Relaxed structures from a DFT study of these cases:
- H2O adsorbed on a full inhibitor layer of butylphosphonic acid (bound by BuPO3H2 → PC4H10O3* + ½ H2; 5.4 per nm²) on bare Cu(111)
- the reaction C4H10O3P* + H2O → BuPO3H2 + OH* at a full inhibitor layer of butylphosphonic acid (bound by BuPO3H2 → PC4H10O3* + ½ H2; 5.4 per nm²) on bare Cu(111)

They can include metastable forms and reference structures, such as a clean host or a free molecule. Learned potentials proposed many of the starting structures, and made any amorphous part.

A slab (C32Cu108H82O25P8), relaxed in r2SCAN+rVV10 with the first 54 atoms held:
255
Lattice="13.0813 0 0 -6.5407 11.3288 0 0 0 30" pbc="T T F"
Cu 2.907 0 6
Cu 7.267 0 6
Cu 11.628 0 6
Cu 0.727 1.259 6
Cu 5.087 1.259 6
Cu 9.448 1.259 6
Cu -1.454 2.518 6
Cu 2.907 2.518 6
Cu 7.267 2.518 6
Cu 0.727 3.776 6
Cu 5.087 3.776 6
Cu 9.448 3.776 6
Cu -1.454 5.035 6
Cu 2.907 5.035 6
Cu 7.267 5.035 6
Cu -3.634 6.294 6
Cu 0.727 6.294 6
Cu 5.087 6.294 6
Cu -1.454 7.553 6
Cu 2.907 7.553 6
Cu 7.267 7.553 6
Cu -3.634 8.811 6
Cu 0.727 8.811 6
Cu 5.087 8.811 6
Cu -5.814 10.07 6
Cu -1.453 10.07 6
Cu 2.907 10.07 6
Cu 1.454 0 8.056
Cu 5.814 0 8.056
Cu 10.174 0 8.056
Cu -0.727 1.259 8.056
Cu 3.634 1.259 8.056
Cu 7.994 1.259 8.056
Cu 1.454 2.518 8.056
Cu 5.814 2.518 8.056
Cu 10.174 2.518 8.056
Cu -0.727 3.776 8.056
Cu 3.634 3.776 8.056
Cu 7.994 3.776 8.056
Cu -2.907 5.035 8.056
Cu 1.454 5.035 8.056
Cu 5.814 5.035 8.056
Cu -0.727 6.294 8.056
Cu 3.634 6.294 8.056
Cu 7.994 6.294 8.056
Cu -2.907 7.553 8.056
Cu 1.454 7.553 8.056
Cu 5.814 7.553 8.056
Cu -5.087 8.811 8.056
Cu -0.727 8.811 8.056
Cu 3.634 8.811 8.056
Cu -2.907 10.07 8.056
Cu 1.454 10.07 8.056
Cu 5.814 10.07 8.056
Cu 2.191 1.23 10.082
Cu 10.888 1.245 10.054
Cu -0.019 2.501 10.073
Cu 4.36 2.482 10.085
Cu 8.703 2.536 10.107
Cu 2.164 3.754 10.09
Cu 6.535 3.774 10.105
Cu 10.901 3.768 10.147
Cu 0.003 5.004 10.111
Cu 4.343 5.02 10.086
Cu 8.725 5.02 10.078
Cu -2.155 6.286 10.115
Cu 6.533 6.285 10.091
Cu -0.004 7.531 10.106
Cu 4.349 7.516 10.11
Cu -4.362 7.564 10.081
Cu -2.194 8.802 10.126
Cu 2.166 8.775 10.121
Cu 6.524 8.8 10.139
Cu 4.341 10.035 10.09
Cu 0.003 10.065 10.124
Cu 2.151 11.313 10.086
Cu 6.525 11.284 10.07
Cu 6.522 1.257 10.159
Cu 2.167 6.271 10.155
Cu -4.384 10.05 10.163
Cu -2.191 11.32 10.157
Cu 0.722 1.193 12
Cu 9.422 1.273 12.024
Cu -3.583 6.314 12.022
Cu 5.033 11.3 12.036
Cu 2.878 2.454 12.072
Cu 11.624 2.454 12.131
Cu 0.72 3.657 12.125
Cu 5.08 3.731 12.054
Cu 2.886 4.997 12.141
Cu 7.287 5.013 12.09
Cu 5.117 6.185 12.132
Cu 7.272 7.565 12.1
Cu 5.069 8.739 12.129
Cu 0.724 8.783 12.133
Cu -1.446 10.085 12.128
Cu 2.87 10.053 12.068
Cu 7.256 0.035 12.196
Cu 7.275 2.564 12.158
Cu 9.509 3.765 12.199
Cu -1.44 5.014 12.171
Cu 0.738 6.23 12.17
Cu 2.893 7.474 12.196
Cu -1.444 7.551 12.16
Cu -3.629 8.805 12.204
Cu 7.186 10.05 12.249
Cu -3.666 11.31 12.181
Cu 5.07 1.243 12.261
O 8.182 6.103 13.628
O 3.444 3.538 13.717
O 11.489 0.943 13.826
O -0.486 5.525 13.91
O 4.237 8.013 13.879
O -0.478 8.618 13.863
O 2.976 10.15 14.048
O 7.226 2.93 14.122
O -4.086 11.292 14.11
O 0.593 3.248 14.15
O 5.438 5.858 14.219
O 7.51 0.416 14.276
O 9.769 4.253 14.284
O -3.493 8.834 14.252
O 6.376 10.24 14.285
H 2.259 10.762 14.327
O 4.835 1.57 14.368
H 2.809 9.259 14.406
P 9.039 5.505 14.761
H -3.182 7.525 14.844
P 12.25 0.15 14.894
P 4.11 2.805 14.898
H 9.543 2.863 14.888
P 0.162 4.525 14.877
P 5.031 7.172 14.879
O 1.607 7.597 14.867
H 6.341 8.912 14.903
H 4.705 0.188 14.998
P 7.706 1.777 14.973
H 0.415 1.923 14.952
H 5.283 4.622 15.016
P -3.503 10.19 14.971
P 0.337 8.382 15.148
H 1.51 6.221 15.227
O -3.001 6.579 15.202
H 0.61 10.555 15.214
O 9.24 1.979 15.277
O 6.293 7.98 15.338
O -2.041 10.602 15.394
O 0.215 1.125 15.54
O 1.391 5.224 15.537
O 5.049 3.83 15.616
H -1.566 3.237 15.824
O 0.735 9.759 15.803
H 2.277 1.652 15.854
H 7.233 4.542 15.952
H 4.009 10.244 15.986
H 3.345 6.103 16.113
C 2.982 2.393 16.222
C -0.939 4.04 16.22
C 8.027 5.241 16.212
H -1.019 6.72 16.19
H -5.349 9.545 16.258
C 4.688 11.033 16.304
H 2.437 3.322 16.411
H -1.607 4.879 16.423
H 7.562 6.217 16.388
C 4.077 6.87 16.367
H 10.61 0.588 16.486
H 6.043 1.074 16.482
C -0.571 7.657 16.502
C -4.396 10.004 16.514
C 6.964 1.642 16.606
H 3.51 7.786 16.565
H -1.39 8.349 16.705
H 6.667 2.643 16.92
H -4.618 11.01 16.876
H -3.437 8.193 17.217
H 8.257 0.042 17.307
H 0.422 2.751 17.29
H 9.235 3.801 17.278
H 4.109 0.929 17.351
H 5.416 5.527 17.396
H 5.955 9.678 17.406
C 3.655 1.912 17.512
C -0.251 3.581 17.506
C 8.788 4.785 17.456
H 1.08 6.742 17.548
C 4.85 6.436 17.609
C -3.716 9.179 17.606
C 5.413 10.611 17.578
C 7.826 0.975 17.68
H 9.618 5.474 17.656
C 0.3 7.483 17.749
H 4.466 2.592 17.792
H 12.697 0.034 17.866
H 8.666 1.627 17.943
H 0.362 4.393 17.913
H 5.574 7.207 17.896
H -2.788 9.67 17.923
H 0.811 8.424 17.985
H 11.176 2.349 18.1
H 1.81 1.209 18.367
H 3.138 5.44 18.428
H 3.635 9.715 18.378
C -1.276 3.134 18.542
H 7.017 4.092 18.458
H 7.547 8.446 18.463
H 6.148 0.03 18.614
C 2.671 1.816 18.671
C 7.883 4.726 18.682
H -1.12 6.164 18.683
C 4.416 10.409 18.713
H -1.948 3.968 18.761
C 3.889 6.166 18.764
C -4.642 8.986 18.802
H 10.447 0.03 18.909
C 6.98 0.678 18.915
H 2.27 2.812 18.888
H 7.477 5.726 18.872
C -0.525 7.045 18.953
H 3.337 7.086 18.995
H -4.996 9.963 19.15
H -1.245 7.832 19.197
H 6.524 1.61 19.27
H -3.63 7.254 19.623
H 3.68 0.219 19.735
H -0.049 1.74 19.669
H 1.638 10.393 19.726
C -0.662 2.628 19.839
H 8.96 3.194 19.778
H 5.073 4.69 19.822
H 5.52 8.915 19.834
C 3.296 1.225 19.926
C 8.578 4.206 19.932
C 7.752 0.018 20.047
C 4.58 5.646 20.016
H 1.029 5.915 19.958
C -3.998 8.229 19.953
C 5.049 9.888 19.995
H 9.425 4.839 20.209
C 0.334 6.732 20.171
H 4.133 1.835 20.274
H -0.021 3.389 20.294
H 8.578 0.649 20.387
H 5.344 6.345 20.367
H -3.148 8.781 20.362
H 5.821 10.571 20.359
H 0.93 7.601 20.463
H 11.648 2.365 20.566
H 2.571 1.158 20.741
H 7.892 4.179 20.782
H 3.868 5.496 20.83
H 8.374 8.061 20.766
H 4.305 9.772 20.786
H 0.566 11.154 20.906
H -0.275 6.44 21.029

A slab (C32Cu108H82O25P8), relaxed in r2SCAN+rVV10 with the first 54 atoms held:
255
Lattice="13.0813 0 0 -6.5407 11.3288 0 0 0 30" pbc="T T F"
Cu 2.907 0 6
Cu 7.267 0 6
Cu 11.628 0 6
Cu 0.727 1.259 6
Cu 5.087 1.259 6
Cu 9.448 1.259 6
Cu -1.454 2.518 6
Cu 2.907 2.518 6
Cu 7.267 2.518 6
Cu 0.727 3.776 6
Cu 5.087 3.776 6
Cu 9.448 3.776 6
Cu -1.454 5.035 6
Cu 2.907 5.035 6
Cu 7.267 5.035 6
Cu -3.634 6.294 6
Cu 0.727 6.294 6
Cu 5.087 6.294 6
Cu -1.454 7.553 6
Cu 2.907 7.553 6
Cu 7.267 7.553 6
Cu -3.634 8.811 6
Cu 0.727 8.811 6
Cu 5.087 8.811 6
Cu -5.814 10.07 6
Cu -1.453 10.07 6
Cu 2.907 10.07 6
Cu 1.454 0 8.056
Cu 5.814 0 8.056
Cu 10.174 0 8.056
Cu -0.727 1.259 8.056
Cu 3.634 1.259 8.056
Cu 7.994 1.259 8.056
Cu 1.454 2.518 8.056
Cu 5.814 2.518 8.056
Cu 10.174 2.518 8.056
Cu -0.727 3.776 8.056
Cu 3.634 3.776 8.056
Cu 7.994 3.776 8.056
Cu -2.907 5.035 8.056
Cu 1.454 5.035 8.056
Cu 5.814 5.035 8.056
Cu -0.727 6.294 8.056
Cu 3.634 6.294 8.056
Cu 7.994 6.294 8.056
Cu -2.907 7.553 8.056
Cu 1.454 7.553 8.056
Cu 5.814 7.553 8.056
Cu -5.087 8.811 8.056
Cu -0.727 8.811 8.056
Cu 3.634 8.811 8.056
Cu -2.907 10.07 8.056
Cu 1.454 10.07 8.056
Cu 5.814 10.07 8.056
Cu 4.337 0.022 10.096
Cu 10.882 1.237 10.097
Cu 2.174 1.255 10.095
Cu 6.536 1.253 10.146
Cu -0.02 2.501 10.083
Cu 4.363 2.5 10.082
Cu 8.725 2.488 10.121
Cu 2.168 3.764 10.089
Cu 6.56 3.761 10.125
Cu -0.012 5 10.124
Cu 4.36 5.037 10.087
Cu 8.718 5.005 10.088
Cu -2.179 6.263 10.127
Cu 2.16 6.282 10.14
Cu 6.526 6.276 10.114
Cu -0.014 7.525 10.099
Cu 8.716 7.549 10.101
Cu -2.217 8.793 10.083
Cu 2.171 8.764 10.077
Cu 6.522 8.804 10.149
Cu 4.368 10.038 10.093
Cu -0.009 10.054 10.051
Cu 2.164 11.311 10.074
Cu 6.533 11.292 10.085
Cu 10.901 3.76 10.16
Cu 4.338 7.524 10.168
Cu -4.386 10.063 10.157
Cu 0.721 1.208 12.039
Cu 5.126 3.772 12.047
Cu 0.688 8.803 12.047
Cu 2.902 10.006 12.014
Cu -1.484 10.095 11.997
Cu 2.906 0.034 12.143
Cu 9.436 1.147 12.142
Cu 2.918 2.485 12.087
Cu 11.616 2.465 12.147
Cu 0.748 3.662 12.133
Cu 2.904 5.033 12.092
Cu 7.284 5.007 12.141
Cu 0.707 6.228 12.143
Cu 9.451 6.28 12.074
Cu -1.49 7.563 12.09
Cu 7.259 7.562 12.096
Cu 0.72 11.275 12.114
Cu 5.054 11.267 12.087
Cu 5.145 1.236 12.211
Cu 7.289 2.496 12.188
Cu 9.477 3.71 12.16
Cu -1.471 4.978 12.244
Cu 5.096 6.256 12.205
Cu -3.66 8.827 12.194
Cu 5.048 8.776 12.194
Cu 2.836 7.515 12.255
Cu 7.228 10.055 12.263
O 3.798 3.506 13.657
O 12.018 0.995 13.785
O 8.242 5.981 13.767
O -0.17 5.539 13.885
O 0.71 9.657 13.885
O 8.045 2.822 14.015
O -1.194 7.876 14.04
O 2.784 0.314 14.114
O 9.17 0.569 14.149
O 4.7 8.663 14.131
O 0.966 3.332 14.2
O -3.676 9.087 14.25
O 5.307 1.59 14.335
O 5.338 6.211 14.25
O 2.131 7.608 14.293
H -1.304 8.806 14.308
O 6.932 10.368 14.359
O 10.26 4.672 14.56
H -1.822 7.351 14.579
H 5.102 0.086 14.802
P 4.611 2.864 14.799
P 12.748 0.259 14.921
P 8.71 1.803 14.932
P 0.575 4.646 14.875
H 5.545 4.852 14.879
P 9.158 5.636 14.949
H 1.993 6.301 14.924
P 1.463 8.831 14.927
P -3.341 10.429 14.905
H 0.835 2.08 15.013
P 5.311 7.564 14.972
H -3.591 7.832 15.017
H 6.939 8.93 14.99
H 2.64 10.611 15.003
O -1.75 10.488 15.057
H 10.143 3.388 15.18
O 5.657 3.922 15.284
O 1.849 5.397 15.396
O -3.233 6.972 15.45
O 6.777 8.01 15.378
O 0.622 1.289 15.617
O 9.932 2.482 15.639
O 2.495 9.801 15.597
H 7.009 0.487 15.925
H 2.76 1.94 15.948
H 4.464 10.36 15.919
H -0.145 7.467 16.018
H -1.115 3.533 16.073
H 7.668 4.228 16.137
C 3.566 2.617 16.229
C 7.641 1.299 16.293
C -0.411 4.322 16.34
H 3.5 6.846 16.254
C 0.441 8.331 16.328
C 5.136 11.135 16.277
H 3.121 3.602 16.408
C 8.241 5.118 16.388
H 11.086 0.704 16.474
H 6.98 2.147 16.484
H -1.006 5.223 16.527
C 4.431 7.345 16.52
H -0.264 9.156 16.479
H -4.944 9.911 16.516
H 7.524 5.925 16.556
C -3.96 10.37 16.588
H 2.415 0.063 16.931
H 4.162 8.34 16.882
H 5.469 5.578 17.228
H -2.756 8.647 17.163
H 4.713 1.128 17.301
H 9.027 0.05 17.383
H 0.959 3.022 17.381
H 6.311 9.703 17.396
C 4.294 2.126 17.479
H 9.816 4.101 17.459
H 1.793 7.128 17.496
C 8.352 0.883 17.582
C 0.358 3.909 17.593
C 9.099 4.906 17.636
C 5.132 6.545 17.618
C 1.164 8.01 17.632
C -3.113 9.588 17.596
C 5.834 10.675 17.559
H 5.145 2.783 17.695
H 0.088 0.048 17.835
H 8.968 1.712 17.948
H 1.052 4.704 17.891
H 9.679 5.812 17.851
H 1.826 8.834 17.921
H -2.221 10.167 17.861
H 6.026 7.08 17.958
H 0.171 11.001 18.257
H 2.478 1.504 18.448
H -1.33 2.854 18.386
H 3.323 5.736 18.425
H -0.557 6.981 18.398
H 4.019 9.908 18.421
H -4.796 8.667 18.544
H 7.583 3.714 18.582
C 7.35 0.473 18.654
C 3.372 2.09 18.693
C -0.604 3.599 18.735
C 0.156 7.741 18.744
C 4.857 10.548 18.722
C 8.233 4.56 18.842
C 4.191 6.298 18.793
C -3.937 9.28 18.843
H 10.961 0.202 18.935
H 6.681 1.315 18.86
H 3.012 3.105 18.895
H -0.432 8.648 18.916
H -1.185 4.499 18.969
H 7.564 5.399 19.054
H 3.799 7.257 19.152
H -4.357 10.214 19.236
H 5.226 4.575 19.607
H -2.738 7.626 19.57
H 4.381 0.496 19.766
H 0.599 2.143 19.801
H 5.921 8.99 19.792
H 2.092 10.466 19.785
C 8.003 0.014 19.95
C 4.028 1.516 19.94
H 9.683 3.349 19.908
C 4.833 5.538 19.944
H 1.341 6.346 19.907
C -3.158 8.566 19.937
C 0.087 3.09 19.992
C 0.796 7.284 20.046
C 5.505 9.984 19.978
C 9.044 4.219 20.084
H 4.89 2.115 20.247
H -2.328 9.178 20.298
H 6.324 10.624 20.318
H 8.637 0.8 20.369
H 0.834 3.802 20.35
H 9.694 5.051 20.369
H 5.665 6.101 20.375
H 1.507 8.026 20.418
H 4.113 5.346 20.743
H 0.714 11.081 20.702
H 3.328 1.49 20.778
H -0.63 2.925 20.799
H 0.046 7.122 20.823
H -3.798 8.336 20.792
H 4.787 9.899 20.796
H 8.398 3.994 20.935

A slab (C32Cu108H80O24P8), relaxed in r2SCAN+rVV10 with the first 54 atoms held:
252
Lattice="13.0813 0 0 -6.5407 11.3288 0 0 0 30" pbc="T T F"
Cu 2.907 0 6
Cu 7.267 0 6
Cu 11.628 0 6
Cu 0.727 1.259 6
Cu 5.087 1.259 6
Cu 9.448 1.259 6
Cu -1.454 2.518 6
Cu 2.907 2.518 6
Cu 7.267 2.518 6
Cu 0.727 3.776 6
Cu 5.087 3.776 6
Cu 9.448 3.776 6
Cu -1.454 5.035 6
Cu 2.907 5.035 6
Cu 7.267 5.035 6
Cu -3.634 6.294 6
Cu 0.727 6.294 6
Cu 5.087 6.294 6
Cu -1.454 7.553 6
Cu 2.907 7.553 6
Cu 7.267 7.553 6
Cu -3.634 8.811 6
Cu 0.727 8.811 6
Cu 5.087 8.811 6
Cu -5.814 10.07 6
Cu -1.453 10.07 6
Cu 2.907 10.07 6
Cu 1.454 0 8.056
Cu 5.814 0 8.056
Cu 10.174 0 8.056
Cu -0.727 1.259 8.056
Cu 3.634 1.259 8.056
Cu 7.994 1.259 8.056
Cu 1.454 2.518 8.056
Cu 5.814 2.518 8.056
Cu 10.174 2.518 8.056
Cu -0.727 3.776 8.056
Cu 3.634 3.776 8.056
Cu 7.994 3.776 8.056
Cu -2.907 5.035 8.056
Cu 1.454 5.035 8.056
Cu 5.814 5.035 8.056
Cu -0.727 6.294 8.056
Cu 3.634 6.294 8.056
Cu 7.994 6.294 8.056
Cu -2.907 7.553 8.056
Cu 1.454 7.553 8.056
Cu 5.814 7.553 8.056
Cu -5.087 8.811 8.056
Cu -0.727 8.811 8.056
Cu 3.634 8.811 8.056
Cu -2.907 10.07 8.056
Cu 1.454 10.07 8.056
Cu 5.814 10.07 8.056
Cu 4.345 0.022 10.115
Cu 2.191 1.234 10.108
Cu 10.887 1.235 10.08
Cu 6.533 1.257 10.148
Cu -0.008 2.494 10.071
Cu 4.364 2.498 10.087
Cu 8.725 2.511 10.116
Cu 2.17 3.756 10.091
Cu 6.546 3.774 10.114
Cu 10.906 3.76 10.149
Cu -0.007 5.002 10.128
Cu 4.349 5.041 10.09
Cu 8.716 5.004 10.088
Cu -2.183 6.253 10.092
Cu 2.157 6.268 10.148
Cu 6.524 6.282 10.107
Cu 0.001 7.528 10.093
Cu 8.711 7.556 10.088
Cu -2.212 8.805 10.07
Cu 2.161 8.768 10.1
Cu 4.356 10.038 10.102
Cu 0.007 10.071 10.083
Cu 2.163 11.311 10.062
Cu 6.533 11.285 10.08
Cu 4.335 7.53 10.169
Cu 6.51 8.809 10.154
Cu -4.38 10.056 10.181
Cu 0.739 1.187 12.028
Cu 5.103 3.785 12.048
Cu -3.613 6.3 12.04
Cu -1.477 7.544 12.035
Cu 2.885 10.005 12.037
Cu -1.462 10.069 12.013
Cu 9.457 1.193 12.071
Cu 11.639 2.446 12.11
Cu 2.898 2.46 12.094
Cu 7.277 2.569 12.143
Cu 0.727 3.665 12.119
Cu 2.89 5.014 12.113
Cu 7.287 5.041 12.137
Cu 7.257 7.575 12.086
Cu 0.66 8.807 12.106
Cu 5.054 11.257 12.075
Cu 5.128 1.235 12.231
Cu 9.516 3.725 12.19
Cu -1.455 5.015 12.223
Cu 0.684 6.237 12.179
Cu 5.095 6.268 12.188
Cu 2.824 7.502 12.23
Cu -3.614 8.785 12.204
Cu 5.023 8.774 12.238
Cu -3.627 11.315 12.209
Cu 0.734 11.303 12.151
Cu 7.242 10.034 12.269
O 3.646 3.587 13.662
O 8.355 5.953 13.728
O 8.581 0.392 13.797
O 11.942 0.862 13.808
O 7.764 2.763 14.035
O -0.264 5.663 13.983
O 0.648 3.325 14.134
O 0.407 9.126 14.073
O 5.207 1.68 14.182
O 10.167 4.269 14.237
O 5.35 6.207 14.218
O -3.263 8.766 14.219
O -3.504 11.277 14.16
O 2.141 7.296 14.263
O 4.653 8.645 14.283
O 6.948 10.265 14.348
P 8.368 1.574 14.765
P 4.486 2.873 14.76
P 9.321 5.416 14.803
H -0.824 9.819 14.762
P 12.771 0.167 14.896
H 0.753 2.055 14.914
H 10.03 2.887 14.919
P 0.377 4.623 14.902
H 5.464 4.831 14.887
H -2.992 7.476 14.861
H 2.019 6 14.958
P 5.342 7.5 15.029
P 1.418 8.435 14.987
H 6.96 8.881 14.976
H 3.39 9.21 14.977
P -3.033 10.096 14.966
O -2.813 6.559 15.29
O 9.75 2.029 15.372
O 5.467 3.942 15.363
O 6.807 7.954 15.372
O -1.517 10.21 15.373
O 0.72 1.199 15.465
O 1.724 5.18 15.487
O 2.535 9.419 15.481
H 2.741 1.708 15.824
H 6.625 0.422 15.873
H 7.632 4.225 15.936
H -1.377 3.554 16.045
H 4.356 10.554 16.02
H -0.309 7.309 16.108
C 7.407 1.108 16.204
C 3.456 2.458 16.156
C 8.361 4.976 16.244
H 3.583 6.688 16.337
C 5.204 11.16 16.327
H 2.905 3.377 16.377
C -0.606 4.258 16.36
C 0.472 7.999 16.447
H -4.838 9.673 16.396
H 6.893 2.032 16.49
H 7.805 5.896 16.457
H 11.328 0.813 16.572
H -1.122 5.183 16.634
C 4.515 7.197 16.594
C -3.826 10.031 16.573
H -0.054 8.931 16.685
H -3.921 11.056 16.938
H 4.236 8.173 17.002
H 2.18 10.978 17.112
H 4.658 1.001 17.206
H 0.714 2.79 17.242
H 5.626 5.447 17.23
H -2.853 8.181 17.155
H 9.691 3.619 17.267
H 6.265 9.559 17.332
C 8.178 0.551 17.401
C 4.2 1.976 17.401
C 0.169 3.686 17.549
C 9.133 4.532 17.483
H 1.664 6.535 17.494
H 5.019 2.663 17.646
C -3.132 9.14 17.605
C 5.889 10.563 17.554
H 8.93 1.278 17.728
C 5.261 6.386 17.653
C 1.181 7.493 17.695
H 9.867 5.297 17.763
H -6.321 11.167 17.83
H 0.916 4.408 17.893
H -2.199 9.613 17.929
H 6.138 6.946 17.999
H 1.973 8.195 17.98
H -0.09 10.885 18.205
H 2.373 1.3 18.315
H 11.532 2.656 18.316
H 7.411 3.576 18.33
H 3.48 5.505 18.448
H 4.029 9.936 18.428
H -0.616 6.67 18.535
H 8.134 8.389 18.458
C 7.236 0.238 18.558
C 3.259 1.881 18.599
C -0.77 3.328 18.696
C 8.187 4.282 18.651
C 4.926 10.488 18.734
H 2.887 2.884 18.837
C 4.335 6.078 18.827
C 0.199 7.334 18.85
C -4.032 8.881 18.808
H 6.718 1.156 18.858
H 7.666 5.213 18.892
H 11.121 0.17 18.98
H -1.292 4.231 19.032
H -0.27 8.303 19.058
H 3.92 7.016 19.215
H -4.349 9.839 19.238
H -3.055 7.063 19.469
H 1.873 10.011 19.507
H 4.255 0.247 19.621
H 0.396 1.725 19.575
H 5.383 4.345 19.601
H 9.392 2.804 19.686
H 5.865 8.814 19.744
C 3.901 1.26 19.831
C 1.395 10.959 19.765
C -0.068 2.669 19.874
C 8.881 3.747 19.895
H 1.306 5.815 19.931
C -3.368 8.027 19.878
C 4.998 5.304 19.956
C 5.537 9.834 19.964
H 8.715 0.297 20.146
C 0.848 6.791 20.114
H 4.762 1.845 20.166
H 0.721 3.31 20.276
H 9.629 4.452 20.265
H -2.477 8.519 20.278
H 6.411 10.39 20.313
H 5.838 5.86 20.381
H 1.635 7.461 20.471
H 0.693 10.767 20.58
H 3.195 1.204 20.662
H -0.769 2.455 20.684
H 8.166 3.567 20.702
H -4.044 7.833 20.713
H 4.29 5.102 20.763
H 4.822 9.785 20.788
H 0.119 6.673 20.919
